Relaxed surfaces of Li2CuP (P63/mmc)

Miller indices refer to the conventional cell with roughly a = 4.0 Å, c = 7.7 Å. A slab's termination, or an adsorbate's site, needn't be the most stable one. Unless it was free, the lattice is the bulk crystal's, which may come from another functional.

A (11-20) slab with Li6P2 beyond the crystal's formula (10 Cu, 26 Li and 12 P atoms), relaxed in r2SCAN:
48
Lattice="6.9197 0 0 0 7.7383 0 0 0 28.1229" pbc="T T F"
Li 0.161 1.948 8.819
Li 2.282 4.443 8.927
Li 2.277 7.162 8.922
P 4.456 5.802 9.011
P 2.458 1.934 9.099
Li 4.497 0.556 9.174
Li 4.498 3.312 9.173
Cu 6.621 5.795 9.298
Li 1.195 0.673 11.009
P 5.777 1.935 10.998
Li 1.196 3.197 11.015
P 1.146 5.803 10.971
Cu 3.43 5.806 11.072
Li 5.685 7.117 11.148
Cu 3.47 1.934 11.163
Li 5.681 4.489 11.151
Cu 0.009 1.933 13.024
Cu 6.91 5.804 13.007
Li 4.604 0.679 13.099
P 2.31 1.935 13.13
Li 4.604 3.19 13.1
Li 2.302 4.523 13.056
P 4.59 5.804 13.078
Li 2.3 7.087 13.054
P 5.79 1.934 15.045
Li 5.775 4.548 15.023
P 1.15 5.803 14.993
Li 5.776 7.059 15.024
Li 1.16 0.651 15.069
Cu 3.47 1.934 15.116
Li 1.158 3.216 15.067
Cu 3.451 5.806 15.099
Li 4.695 0.622 16.975
Li 4.698 3.249 16.972
Cu 6.909 5.804 16.96
Cu 0.03 1.932 17.051
Li 2.264 4.541 17.108
P 4.603 5.804 17.125
Li 2.265 7.065 17.114
P 2.314 1.936 17.152
Cu 3.759 1.943 18.825
Li 5.882 4.426 18.95
Li 5.882 7.183 18.949
P 1.002 5.804 19.024
P 5.924 1.936 19.112
Li 1.183 0.576 19.201
Li 1.178 3.295 19.195
Li 3.299 5.791 19.304

A (11-20) slab with Li10P4 beyond the crystal's formula (8 Cu, 26 Li and 12 P atoms), relaxed in r2SCAN:
46
Lattice="6.9197 0 0 0 7.7383 0 0 0 28.1229" pbc="T T F"
Li 0.152 1.935 8.819
Li 4.44 0.529 9.079
P 2.429 1.934 9.099
Li 4.438 3.34 9.082
Li 2.253 4.486 9.078
P 4.433 5.804 9.092
Li 2.254 7.123 9.08
Li 5.844 4.573 10.84
Li 5.842 7.035 10.84
P 5.802 1.935 10.959
Li 1.23 0.672 11.058
Cu 3.499 1.932 11.113
Li 1.232 3.196 11.056
P 1.175 5.805 11.095
Cu 3.488 5.804 11.13
Li 4.675 0.636 13
Cu 0.033 1.936 12.997
Li 4.673 3.233 12.999
Cu 6.889 5.804 13.032
P 2.348 1.934 13.084
Li 2.301 4.537 13.076
P 4.591 5.804 13.144
Li 2.303 7.071 13.077
Li 1.157 0.667 15.046
P 5.789 1.935 14.979
Li 1.159 3.202 15.047
P 1.112 5.804 15.039
Cu 3.491 1.935 15.091
Li 5.707 4.505 15.124
Cu 3.427 5.803 15.126
Li 5.705 7.102 15.123
P 2.285 1.934 17.028
Cu 6.891 1.934 16.993
Cu 6.881 5.806 17.01
Li 2.227 4.542 17.067
Li 2.23 7.066 17.065
P 4.578 5.804 17.164
Li 4.537 0.703 17.283
Li 4.536 3.165 17.283
Li 1.206 0.615 19.043
P 5.947 1.935 19.031
Li 1.207 3.252 19.044
Li 5.942 4.399 19.041
P 1.031 5.804 19.023
Li 5.94 7.209 19.044
Li 3.308 5.803 19.303

A (11-20) slab with Li4P2 beyond the crystal's formula (22 Cu, 48 Li and 24 P atoms), relaxed in r2SCAN:
94
Lattice="7.7383 0 0 0 13.8395 0 0 0 24.1278" pbc="T T F"
Li 0.534 2.394 6.83
Li 3.335 2.394 6.83
P 5.804 2.553 7.039
P 1.935 4.509 6.998
Li 4.459 4.683 6.964
Li 7.149 4.683 6.964
Li 0.555 9.186 6.962
Li 3.314 9.186 6.962
P 5.804 9.36 7.103
P 1.935 11.351 7.055
Li 4.436 11.561 7.056
Li 7.171 11.561 7.056
Cu 1.935 6.67 7.302
Cu 1.935 13.524 7.305
Cu 5.804 7.187 7.38
Li 4.568 1.054 8.689
Li 7.04 1.054 8.689
P 1.935 1.14 8.947
Cu 1.935 3.434 9.016
P 1.935 8.07 9.009
P 5.804 12.657 9.041
Cu 5.804 3.446 9.103
Li 0.616 5.663 9.104
Li 3.253 5.663 9.104
P 5.804 5.77 9.081
Cu 1.935 10.338 9.115
Cu 5.804 10.382 9.149
Li 0.619 12.552 9.146
Li 3.25 12.552 9.146
Li 4.484 8.173 9.17
Li 7.124 8.173 9.17
Li 0.622 2.253 10.922
Li 3.247 2.253 10.922
Cu 5.804 0.031 10.971
P 1.935 4.583 11.045
Cu 1.935 6.913 11.005
Cu 1.935 13.822 10.993
P 5.804 2.342 11.111
Li 4.534 4.587 11.108
Li 7.074 4.587 11.108
Cu 5.804 6.926 11.102
Li 0.659 9.227 11.139
Li 3.21 9.227 11.139
P 1.935 11.492 11.105
Li 4.555 11.544 11.094
Li 7.052 11.544 11.094
P 5.804 9.234 11.161
P 1.935 1.145 12.967
Li 4.529 1.152 12.988
Li 7.079 1.152 12.988
Cu 1.935 3.454 13.026
Li 0.665 5.792 13.02
Li 3.205 5.792 13.02
P 1.935 8.038 13.017
Li 0.686 12.676 13.033
Li 3.183 12.676 13.033
P 5.804 12.727 13.023
Cu 5.804 3.467 13.123
P 5.804 5.797 13.083
Cu 5.804 10.398 13.135
Li 4.491 8.126 13.206
Li 7.116 8.126 13.206
Cu 1.935 10.349 13.157
Cu 5.804 0.042 15.013
Li 0.615 2.207 14.958
Li 3.255 2.207 14.958
P 1.935 4.61 15.046
Li 4.485 4.717 15.024
Li 7.122 4.717 15.024
Cu 1.935 6.933 15.025
Li 4.488 11.667 14.982
Li 7.12 11.667 14.982
Cu 1.935 13.837 14.978
P 5.804 2.31 15.118
Cu 5.804 6.946 15.112
P 1.935 11.562 15.087
P 5.804 9.239 15.181
Li 0.699 9.325 15.439
Li 3.171 9.325 15.439
Cu 1.935 3.193 16.748
Cu 5.804 3.71 16.825
Cu 5.804 10.695 16.823
P 1.935 1.019 17.024
P 5.804 5.87 17.13
P 1.935 7.827 17.089
Li 0.567 12.658 17.072
Li 3.302 12.658 17.072
P 5.804 12.868 17.073
Li 4.424 1.194 17.166
Li 7.184 1.194 17.166
Li 0.59 5.697 17.163
Li 3.279 5.697 17.163
Li 4.403 7.986 17.297
Li 7.205 7.986 17.297

A (11-20) slab with Li4P2 beyond the crystal's formula (10 Cu, 24 Li and 12 P atoms), relaxed in r2SCAN:
46
Lattice="6.9197 0 0 0 7.7383 0 0 0 24.1278" pbc="T T F"
Li 4.534 0.527 6.849
Li 4.534 3.342 6.849
P 2.428 1.935 7.015
Li 2.224 4.466 7.072
P 4.393 5.804 7.092
Li 2.224 7.142 7.072
Cu 0.271 1.935 7.306
Li 5.858 4.56 8.761
Li 5.858 7.047 8.761
Cu 3.498 1.935 9.035
P 5.776 1.935 8.975
Li 1.285 0.618 9.142
Li 1.285 3.251 9.142
P 1.176 5.804 9.122
Cu 3.489 5.804 9.144
Li 4.675 0.618 10.978
Cu 0.029 1.935 10.987
Li 4.675 3.251 10.978
P 2.361 1.935 11.055
Li 2.315 4.549 11.113
Cu 6.887 5.804 11.056
Li 2.315 7.058 11.113
P 4.587 5.804 11.16
Li 1.145 0.68 13.015
P 5.792 1.935 12.968
Li 1.145 3.189 13.015
Cu 3.493 1.935 13.072
Li 5.705 4.487 13.15
P 1.099 5.804 13.072
Cu 3.431 5.804 13.14
Li 5.705 7.12 13.15
P 2.284 1.935 15.006
Cu 6.89 1.935 14.983
Li 2.175 4.488 14.986
Li 2.175 7.12 14.986
Cu 6.882 5.804 15.093
P 4.603 5.804 15.153
Li 4.522 0.691 15.366
Li 4.522 3.178 15.366
Cu 3.189 5.804 16.822
P 5.987 1.935 17.036
Li 1.236 0.596 17.056
Li 1.236 3.273 17.056
P 1.032 5.804 17.112
Li 5.845 4.397 17.279
Li 5.845 7.211 17.279

A (11-20) slab with Li18P8 beyond the crystal's formula (16 Cu, 50 Li and 24 P atoms), relaxed in r2SCAN:
90
Lattice="7.7383 0 0 0 13.8395 0 0 0 28.1229" pbc="T T F"
Li 1.934 13.648 8.816
P 5.804 2.524 9.044
Li 4.456 4.76 9.004
Li 7.153 4.761 8.999
Li 0.551 9.181 9.005
Li 3.317 9.181 9.002
Li 0.528 2.563 9.061
Li 3.341 2.563 9.051
P 1.935 4.588 9.107
P 5.803 9.346 9.146
P 1.935 11.341 9.099
Li 4.456 11.46 9.087
Li 7.151 11.46 9.087
Li 4.57 1.09 10.782
Li 7.035 1.085 10.783
P 1.934 1.126 10.951
Li 0.695 5.8 10.952
Li 3.174 5.802 10.952
Li 4.564 8.057 10.951
Li 7.042 8.056 10.953
Li 0.666 12.583 11.042
Li 3.202 12.584 11.041
Cu 1.938 3.469 11.062
Cu 5.804 3.511 11.053
P 5.804 5.804 11.115
P 1.934 8.032 11.136
Cu 1.937 10.283 11.096
Cu 5.803 10.373 11.142
P 5.803 12.665 11.102
Cu 5.803 0.062 13.024
Li 0.64 2.255 12.955
Li 3.23 2.254 12.956
Li 4.515 4.661 13.021
Li 7.091 4.661 13.022
Cu 1.937 13.787 12.973
P 5.804 2.354 13.058
P 1.934 4.56 13.087
Cu 1.937 6.848 13.077
Cu 5.802 6.983 13.064
Li 0.642 9.163 13.064
Li 3.228 9.162 13.063
P 1.934 11.476 13.084
Li 4.534 11.543 13.08
Li 7.072 11.543 13.081
P 5.804 9.272 13.171
P 1.934 1.108 14.952
Cu 5.802 3.531 15.046
P 5.804 5.819 15.036
Li 0.667 12.676 15.042
Li 3.204 12.676 15.043
P 5.804 12.743 15.039
Li 4.51 1.218 15.06
Li 7.096 1.217 15.059
Cu 1.936 3.397 15.059
Li 0.647 5.718 15.1
Li 3.223 5.719 15.101
P 1.934 8.026 15.065
Cu 1.935 10.318 15.099
Li 4.508 8.125 15.167
Li 7.099 8.125 15.168
Cu 5.801 10.432 15.15
Cu 1.935 0.007 16.981
Cu 5.801 0.097 17.027
P 5.804 2.348 16.986
P 1.935 4.576 17.008
P 1.935 11.554 17.021
Cu 1.935 6.869 17.07
Cu 5.8 6.911 17.061
Li 4.536 11.635 17.082
Li 7.072 11.636 17.081
Li 0.696 2.324 17.17
Li 3.174 2.323 17.172
Li 4.564 4.578 17.171
Li 7.044 4.579 17.171
P 5.804 9.254 17.172
Li 0.704 9.294 17.34
Li 3.168 9.29 17.34
P 1.936 1.033 18.977
P 5.803 5.792 19.016
Li 0.588 12.759 19.036
Li 3.282 12.759 19.036
P 5.804 12.878 19.024
Li 4.422 1.199 19.121
Li 7.187 1.199 19.118
Li 0.585 5.619 19.124
Li 3.282 5.619 19.118
Li 4.397 7.817 19.072
Li 7.21 7.817 19.062
P 1.935 7.856 19.079
Li 5.804 10.571 19.307

A (11-20) slab (12 Cu, 24 Li and 12 P atoms), relaxed in r2SCAN:
48
Lattice="6.9197 0 0 0 7.7383 0 0 0 24.1278" pbc="T T F"
Li 4.638 0.561 6.953
P 2.467 1.935 7.034
Li 4.638 3.308 6.953
Li 2.282 4.43 6.953
P 4.453 5.804 7.034
Li 2.282 7.178 6.953
Cu 0.295 1.935 7.32
Cu 6.625 5.804 7.32
P 5.774 1.935 9.004
P 1.146 5.804 9.004
Li 1.261 0.616 9.118
Cu 3.498 1.935 9.09
Li 1.261 3.253 9.118
Li 5.659 4.485 9.118
Cu 3.422 5.804 9.09
Li 5.659 7.122 9.118
Cu 0.014 1.935 11.021
Cu 6.906 5.804 11.021
Li 4.605 0.669 11.092
P 2.331 1.935 11.097
Li 4.605 3.2 11.092
Li 2.314 4.538 11.092
P 4.589 5.804 11.097
Li 2.314 7.069 11.092
Li 1.145 0.669 13.036
P 5.79 1.935 13.031
Li 1.145 3.2 13.036
Li 5.774 4.538 13.036
P 1.129 5.804 13.031
Li 5.774 7.069 13.036
Cu 3.474 1.935 13.106
Cu 3.446 5.804 13.106
Li 4.721 0.616 15.01
Cu 0.038 1.935 15.038
Li 4.721 3.253 15.01
Li 2.199 4.485 15.01
Cu 6.882 5.804 15.038
Li 2.199 7.122 15.01
P 2.314 1.935 15.124
P 4.606 5.804 15.124
Cu 3.754 1.935 16.808
Cu 3.165 5.804 16.808
P 5.927 1.935 17.093
P 0.993 5.804 17.093
Li 1.178 0.561 17.175
Li 1.178 3.308 17.175
Li 5.742 4.43 17.175
Li 5.742 7.178 17.175

A (11-20) slab with Li12P6 beyond the crystal's formula (18 Cu, 48 Li and 24 P atoms), relaxed in r2SCAN:
90
Lattice="7.7383 0 0 0 13.8395 0 0 0 24.1278" pbc="T T F"
Li 0.556 9.298 6.897
Li 3.314 9.298 6.897
Li 0.519 2.353 6.958
Li 3.35 2.353 6.958
Li 4.443 11.542 7.019
Li 7.164 11.542 7.019
P 5.804 2.522 7.115
P 1.935 4.486 7.065
Li 4.46 4.692 7.063
Li 7.148 4.692 7.063
P 5.804 9.384 7.083
P 1.935 11.411 7.068
Cu 1.935 6.648 7.354
Li 4.558 7.981 8.779
Li 7.049 7.981 8.779
Li 4.569 1.137 8.892
Li 7.039 1.137 8.892
Li 0.696 12.707 8.897
Li 3.173 12.707 8.897
P 1.935 8.066 9.021
Cu 1.935 10.368 9.04
P 1.935 1.119 9.08
Cu 1.935 3.377 9.057
Cu 5.804 3.471 9.137
Cu 5.804 10.405 9.082
P 5.804 12.707 9.098
Li 0.615 5.613 9.159
Li 3.254 5.613 9.159
P 5.804 5.755 9.15
Cu 5.804 0.054 11.05
Li 0.639 2.23 11.022
Li 3.231 2.23 11.022
Cu 1.935 6.876 11.004
Li 0.623 9.187 10.984
Li 3.246 9.187 10.984
Li 4.515 11.589 11.026
Li 7.093 11.589 11.026
Cu 1.935 13.761 11.034
P 1.935 4.554 11.074
Li 4.549 4.604 11.115
Li 7.059 4.604 11.115
Cu 5.804 6.994 11.064
P 5.804 9.283 11.099
P 1.935 11.467 11.078
P 5.804 2.344 11.153
P 1.935 1.097 13.029
Li 0.679 5.775 13.012
Li 3.19 5.775 13.012
P 1.935 8.036 12.975
P 5.804 12.752 13.05
Li 4.492 1.192 13.143
Li 7.115 1.192 13.143
Cu 1.935 3.385 13.064
Cu 5.804 3.504 13.124
P 5.804 5.826 13.054
Li 4.508 8.15 13.106
Li 7.1 8.15 13.106
Cu 1.935 10.326 13.078
Cu 5.804 10.459 13.094
Li 0.645 12.63 13.102
Li 3.224 12.63 13.102
P 1.935 4.624 14.978
Li 4.484 4.767 14.969
Li 7.123 4.767 14.969
Cu 1.935 6.908 14.991
P 5.804 9.261 15.048
P 1.935 11.512 15.03
Cu 1.935 13.815 15.046
Cu 5.804 0.012 15.088
P 5.804 2.313 15.107
Cu 5.804 7.003 15.071
Li 0.699 9.243 15.236
Li 3.17 9.243 15.236
Li 4.565 11.512 15.231
Li 7.042 11.512 15.231
Li 0.689 2.398 15.349
Li 3.18 2.398 15.349
Cu 5.804 3.731 16.773
P 1.935 0.995 17.045
P 1.935 7.858 17.013
Li 0.59 5.688 17.065
Li 3.279 5.688 17.065
P 5.804 5.893 17.063
Li 0.574 12.677 17.108
Li 3.295 12.677 17.108
P 5.804 12.808 17.059
Li 4.425 1.081 17.231
Li 7.183 1.081 17.231
Li 4.388 8.027 17.169
Li 7.219 8.027 17.169

A (11-20) slab with Li8P4 beyond the crystal's formula (8 Cu, 24 Li and 12 P atoms), relaxed in r2SCAN:
44
Lattice="6.9197 0 0 0 7.7383 0 0 0 24.1278" pbc="T T F"
Li 4.597 0.557 6.994
Li 4.597 3.312 6.994
Li 2.322 4.427 6.994
Li 2.322 7.181 6.994
P 2.455 1.935 7.106
P 4.464 5.804 7.106
Li 1.14 0.695 8.904
Li 1.14 3.175 8.904
Li 5.78 4.564 8.904
Li 5.78 7.044 8.904
Cu 3.515 1.935 9.074
P 5.795 1.935 9.119
P 1.124 5.804 9.119
Cu 3.405 5.804 9.074
Li 4.669 0.643 11.025
Cu 0.088 1.935 11.05
Li 4.669 3.226 11.025
Li 2.251 4.512 11.025
Cu 6.832 5.804 11.05
Li 2.251 7.095 11.025
P 2.375 1.935 11.095
P 4.545 5.804 11.095
P 5.835 1.935 13.033
P 1.085 5.804 13.033
Li 1.209 0.643 13.102
Cu 3.547 1.935 13.078
Li 1.209 3.226 13.102
Li 5.711 4.512 13.102
Cu 3.372 5.804 13.078
Li 5.711 7.095 13.102
P 2.336 1.935 15.009
P 4.584 5.804 15.009
Cu 0.055 1.935 15.054
Cu 6.865 5.804 15.054
Li 4.6 0.695 15.224
Li 4.6 3.175 15.224
Li 2.32 4.564 15.224
Li 2.32 7.044 15.224
P 5.915 1.935 17.022
P 1.005 5.804 17.022
Li 1.138 0.557 17.134
Li 1.138 3.312 17.134
Li 5.782 4.427 17.134
Li 5.782 7.181 17.134

A (11-20) slab with Li2P2 beyond the crystal's formula (22 Cu, 46 Li and 24 P atoms), relaxed in r2SCAN:
92
Lattice="7.7383 0 0 0 13.8395 0 0 0 24.1278" pbc="T T F"
Li 3.971 3.64 6.538
Li 7.084 4.612 6.934
Li 4.389 11.486 6.931
Li 7.166 11.454 6.855
Li 0.797 2.239 6.982
P 5.989 2.404 7.028
Li 0.554 9.205 7.031
Li 3.272 9.183 7.005
P 5.785 9.337 7.02
P 1.821 4.591 7.092
P 1.91 11.317 7.118
Cu 5.92 0.239 7.281
Cu 1.784 6.756 7.385
Cu 5.855 7.183 7.365
Li 0.645 12.858 8.652
Li 4.323 1.468 8.758
Li 3.146 12.804 8.831
Li 3.36 5.581 8.868
P 5.774 12.67 8.939
Cu 5.822 3.533 9.023
Cu 5.822 10.385 9.046
Li 7.093 1.342 9.109
Cu 1.939 3.409 9.051
P 5.847 5.802 9.096
P 1.947 8.134 9.091
Li 4.501 8.15 9.141
P 1.869 1.149 9.162
Li 0.623 5.618 9.151
Li 7.153 8.15 9.171
Cu 1.906 10.45 9.178
Cu 5.705 0.052 10.903
Li 7.144 11.668 10.926
Li 3.195 2.239 11.046
Li 4.507 4.636 11.037
Cu 1.989 6.919 11.048
Li 4.5 11.58 10.983
Li 0.665 2.304 11.074
P 5.761 2.361 11.053
P 1.95 4.599 11.069
Li 7.059 4.605 11.097
Cu 5.819 6.948 11.085
Li 3.226 9.257 11.122
P 5.825 9.277 11.066
Cu 1.864 13.768 11.073
Li 0.672 9.275 11.181
P 1.952 11.476 11.222
Li 7.066 1.105 12.947
P 5.786 12.744 12.905
Li 4.512 1.123 13.006
Cu 1.919 3.432 13.043
Li 0.679 5.775 13.031
P 1.914 1.103 13.062
Cu 5.75 3.46 13.079
Li 3.231 5.744 13.091
P 5.788 5.78 13.059
P 1.977 8.019 13.075
Li 4.543 8.141 13.082
Li 7.073 8.076 13.054
Cu 5.874 10.451 13.055
Li 3.239 12.639 13.145
Cu 2.033 10.327 13.225
Li 0.594 12.551 13.201
Cu 5.832 13.769 14.95
Li 0.586 2.229 14.957
Li 3.238 2.23 14.987
P 5.792 2.246 15.037
P 1.891 4.577 15.031
Li 7.116 4.761 14.977
Li 0.645 9.038 15.019
P 5.87 9.231 14.966
Cu 1.917 6.847 15.105
Cu 5.8 6.97 15.077
Cu 1.917 13.834 15.082
P 1.965 11.549 15.189
Li 4.378 4.799 15.26
Li 4.592 11.415 15.296
Li 3.415 8.912 15.37
Li 7.094 11.361 15.475
Cu 5.954 3.624 16.743
Cu 1.883 3.197 16.762
Cu 1.818 10.14 16.847
P 5.918 5.789 17.036
P 5.828 12.902 17.01
P 1.954 1.043 17.108
Li 4.467 1.197 17.123
Li 7.184 1.175 17.097
P 1.75 7.975 17.099
Li 6.941 8.14 17.146
Li 0.654 5.768 17.194
Li 3.35 12.733 17.197
Li 0.572 12.765 17.273
Li 3.767 6.739 17.59

A (11-20) slab with CuP beyond the crystal's formula (24 Cu, 46 Li and 24 P atoms), relaxed in r2SCAN:
94
Lattice="7.7383 0 0 0 13.8395 0 0 0 24.1278" pbc="T T F"
Li 3.87 3.486 6.536
Li 0.712 2.317 6.924
Li 7.011 4.613 6.942
Li 7.183 11.537 6.948
P 1.774 4.576 7.038
Li 0.56 9.224 7.003
Li 3.315 9.187 6.981
Li 4.429 11.55 6.989
P 5.945 2.362 7.051
P 5.81 9.372 7.052
P 1.939 11.376 7.075
Cu 5.93 0.191 7.312
Cu 1.767 6.741 7.33
Cu 1.913 13.553 7.346
Cu 5.869 7.202 7.363
Li 4.358 1.374 8.792
Li 3.358 5.571 8.8
P 1.884 1.136 9.047
Cu 1.922 3.426 9.021
Cu 5.807 3.5 9.048
P 1.954 8.103 9.047
P 5.795 12.649 9.018
Li 7.098 1.288 9.104
Li 0.622 5.621 9.124
P 5.843 5.789 9.074
Li 4.508 8.125 9.15
Cu 1.943 10.381 9.128
Cu 5.823 10.37 9.101
Li 0.598 12.6 9.115
Li 7.157 8.146 9.162
Li 3.247 12.633 9.156
Cu 5.735 0.021 10.978
Li 0.656 2.322 11.047
Li 3.207 2.288 11.02
Li 4.506 4.656 11.033
Cu 1.997 6.901 11.02
Cu 1.887 13.837 11.04
P 5.766 2.347 11.079
P 1.945 4.584 11.052
Li 7.057 4.605 11.103
Cu 5.833 6.919 11.081
Li 0.688 9.228 11.135
Li 3.222 9.221 11.105
P 5.826 9.24 11.107
P 1.944 11.508 11.136
Li 4.537 11.499 11.092
Li 7.075 11.541 11.072
P 1.912 1.139 13.021
Li 4.516 1.159 13.023
Li 7.051 1.152 12.992
Cu 1.905 3.461 13.047
Li 0.682 5.775 13.025
P 1.972 8.033 13.049
Li 3.201 12.72 13.036
P 5.794 12.711 12.992
Cu 5.742 3.479 13.107
Li 3.232 5.723 13.095
P 5.793 5.796 13.076
Li 4.531 8.091 13.108
Li 7.083 8.057 13.081
Cu 2.003 10.359 13.149
Cu 5.851 10.382 13.088
Li 0.663 12.678 13.055
Cu 1.915 0.01 15.027
Li 0.581 2.234 14.966
Li 3.23 2.254 14.978
Li 7.117 4.759 15.004
Li 0.641 9.092 15.024
Li 4.491 11.586 14.972
Li 7.141 11.619 15.013
Cu 5.795 13.838 15
P 5.784 2.277 15.081
P 1.895 4.591 15.054
Cu 1.931 6.88 15.08
Cu 5.817 6.954 15.107
P 5.854 9.244 15.081
P 1.943 11.57 15.11
Li 4.38 4.808 15.328
Li 3.38 9.006 15.335
Cu 1.869 3.177 16.765
Cu 5.971 3.639 16.798
Cu 1.809 10.189 16.816
Cu 5.825 10.666 16.782
P 1.929 1.008 17.076
Li 4.424 1.193 17.147
Li 7.178 1.156 17.125
P 5.964 5.803 17.09
P 1.794 8.018 17.077
Li 3.309 12.669 17.138
P 5.799 12.843 17.053
Li 0.728 5.767 17.185
Li 7.026 8.063 17.204
Li 0.556 12.682 17.179
Li 3.868 6.894 17.592

A (11-20) slab with Li6P4 beyond the crystal's formula (20 Cu, 46 Li and 24 P atoms), relaxed in r2SCAN:
90
Lattice="7.7383 0 0 0 13.8395 0 0 0 24.1278" pbc="T T F"
Li 3.85 3.474 6.562
Li 3.302 9.281 6.947
Li 7.15 11.485 6.905
Li 0.717 2.257 6.983
Li 6.974 4.698 6.996
Li 0.559 9.284 6.954
Li 4.421 11.518 6.969
P 5.94 2.4 7.096
P 1.76 4.56 7.097
P 5.799 9.359 7.067
P 1.918 11.399 7.079
Cu 5.883 0.239 7.359
Cu 1.834 6.721 7.387
Li 0.646 12.828 8.723
Li 4.57 7.956 8.802
Li 7.064 7.986 8.82
Li 4.337 1.443 8.873
Li 3.378 5.478 8.873
Li 3.147 12.793 8.854
Cu 1.912 3.371 9.048
P 1.95 8.128 9.049
P 5.774 12.682 9.026
Cu 5.797 3.543 9.072
Cu 1.917 10.442 9.094
Cu 5.809 10.37 9.055
P 1.863 1.138 9.186
Li 7.083 1.338 9.159
Li 0.605 5.593 9.159
P 5.841 5.787 9.182
Cu 5.718 0.066 10.999
Cu 2.006 6.88 11.004
Li 0.655 9.209 11.022
Li 3.267 9.209 10.978
Li 4.501 11.576 11.011
Li 7.135 11.638 10.964
Li 3.196 2.236 11.083
Li 0.645 2.28 11.108
P 5.753 2.362 11.11
P 1.95 4.569 11.057
Li 4.518 4.648 11.068
Li 7.047 4.601 11.125
Cu 5.827 6.988 11.08
P 5.832 9.284 11.07
Cu 1.866 13.752 11.075
P 1.95 11.466 11.154
Cu 1.911 3.391 13.048
Li 0.691 5.779 13.003
P 1.985 8.018 13.017
Li 4.543 8.144 13.045
Li 7.093 8.099 13.02
P 5.789 12.753 12.974
P 1.906 1.095 13.057
Li 7.083 1.17 13.106
Cu 5.732 3.499 13.124
Li 3.22 5.732 13.06
P 5.788 5.811 13.071
Cu 2.02 10.314 13.129
Cu 5.872 10.467 13.053
Li 3.237 12.643 13.117
Li 4.471 1.171 13.15
Li 0.604 12.581 13.164
P 1.897 4.593 14.945
P 5.876 9.242 14.941
Li 7.134 4.786 14.969
Li 0.656 9.042 14.968
Cu 5.821 13.778 15.034
Cu 1.929 0.009 15.073
P 5.789 2.252 15.079
Cu 1.942 6.837 15.055
Cu 5.827 7.009 15.08
P 1.964 11.537 15.101
Li 0.675 2.394 15.307
Li 3.169 2.423 15.326
Li 4.36 4.901 15.255
Li 3.402 8.937 15.255
Li 4.591 11.426 15.273
Li 7.092 11.391 15.405
Cu 5.904 3.659 16.741
Cu 1.856 10.14 16.769
P 5.978 5.82 17.031
P 1.798 7.98 17.032
P 5.82 12.82 17.049
P 1.939 1.02 17.061
Li 0.764 5.682 17.132
Li 7.021 8.123 17.145
Li 4.437 1.099 17.18
Li 7.179 1.095 17.174
Li 0.588 12.734 17.223
Li 3.317 12.701 17.159
Li 3.889 6.905 17.565

A (11-20) slab with Li6P4 beyond the crystal's formula (20 Cu, 46 Li and 24 P atoms), relaxed in r2SCAN:
90
Lattice="7.7383 0 0 0 13.8395 0 0 0 24.1278" pbc="T T F"
Li 3.999 3.67 6.543
Li 0.731 2.289 6.907
Li 7.064 4.627 6.945
Li 0.539 9.193 7.026
Li 3.251 9.17 7.018
Li 4.361 11.482 7.036
Li 7.147 11.484 6.967
P 5.981 2.451 7.051
P 1.814 4.578 7.054
P 5.766 9.301 7.089
P 1.891 11.323 7.135
Cu 1.803 6.73 7.37
Cu 5.802 7.137 7.426
Li 4.344 1.142 8.308
Li 0.648 12.743 8.819
Li 6.984 1.142 8.865
Li 3.354 5.537 8.871
Cu 1.947 3.35 8.977
Cu 5.792 3.455 9.042
Li 3.129 12.695 8.969
P 5.744 12.697 9
P 1.868 1.087 9.108
Li 0.615 5.582 9.122
P 1.925 8.097 9.08
Cu 5.797 10.413 9.073
P 5.831 5.764 9.165
Li 4.469 8.144 9.174
Li 7.133 8.143 9.179
Cu 1.891 10.384 9.161
Cu 5.717 0.076 10.923
Li 3.269 2.185 10.894
Li 0.643 2.269 10.959
P 1.955 4.555 11.013
Cu 1.966 6.872 11.015
Li 4.514 11.576 11.016
Li 7.1 11.648 10.966
P 5.796 2.38 11.109
Li 4.51 4.615 11.071
Li 7.067 4.598 11.111
Cu 5.801 6.964 11.139
Li 3.21 9.221 11.132
P 5.806 9.269 11.105
Cu 1.872 13.757 11.064
Li 0.651 9.238 11.177
P 1.935 11.462 11.176
P 1.932 1.111 13.023
Li 7.088 1.142 12.951
Li 4.528 1.159 12.996
Cu 1.937 3.415 12.989
Li 0.671 5.781 13.017
P 1.942 8 13.019
P 5.803 12.757 12.952
Cu 5.772 3.507 13.113
Li 3.229 5.765 13.057
P 5.783 5.825 13.115
Cu 5.866 10.463 13.064
Li 3.224 12.643 13.112
Li 7.095 8.111 13.169
Li 4.469 8.195 13.234
Cu 2.021 10.303 13.205
Li 0.638 12.571 13.162
Li 0.606 2.237 14.948
Li 3.269 2.236 14.954
P 5.813 2.283 15.048
P 1.908 4.616 14.963
Li 7.124 4.798 15.006
P 5.87 9.293 15.02
Cu 5.847 13.835 14.967
Cu 1.947 6.925 15.086
P 1.994 11.522 15.128
Cu 1.942 13.806 15.054
Cu 5.791 7.03 15.151
Li 4.609 11.525 15.159
Li 4.384 4.843 15.257
Li 0.754 9.238 15.263
Li 7.091 11.477 15.309
Li 3.394 9.238 15.82
Cu 1.937 3.242 16.702
Cu 5.936 3.649 16.758
P 1.972 1.078 17.038
P 5.847 12.896 16.993
Li 4.488 1.21 17.11
Li 7.199 1.186 17.102
P 5.924 5.802 17.074
P 1.758 7.928 17.077
Li 3.378 12.737 17.091
Li 0.675 5.753 17.182
Li 7.007 8.09 17.22
Li 0.592 12.735 17.161
Li 3.74 6.71 17.585
